Relaxed structures: GaAs/AlAs on In0.1875Al0.8125As(001)

Each layer is strained to the substrate's lattice, and an alloy is one quasirandom cell.

Bulk GaAs, strained in its (001) plane (GaAs), relaxed in r2SCAN+rVV10:
{"group": "I-4m2", "cell": {"a": 4.062, "c": 5.565}, "sites": [["As", "2d", 0, 0.5, 0.75], ["Ga", "2a", 0, 0, 0]]}

A superlattice of the two layers (6 Al, 12 As and 6 Ga atoms), relaxed in r2SCAN:
24
Lattice="4.0616 0 0 0 4.0616 0 0 0 33.47" pbc="T T T"
Ga 0 0 0.687
As 2.031 0 2.082
Ga 2.031 2.031 3.475
As 0 2.031 4.868
Ga 0 0 6.261
As 2.031 0 7.653
Ga 2.031 2.031 9.046
As 0 2.031 10.437
Ga 0 0 11.829
As 2.031 0 13.22
Ga 2.031 2.031 14.613
As 0 2.031 16.013
Al 0 0 17.402
As 2.031 0 18.797
Al 2.031 2.031 20.193
As 0 2.031 21.59
Al 0 0 22.986
As 2.031 0 24.383
Al 2.031 2.031 25.78
As 0 2.031 27.177
Al 0 0 28.574
As 2.031 0 29.97
Al 2.031 2.031 31.366
As 0 2.031 32.757
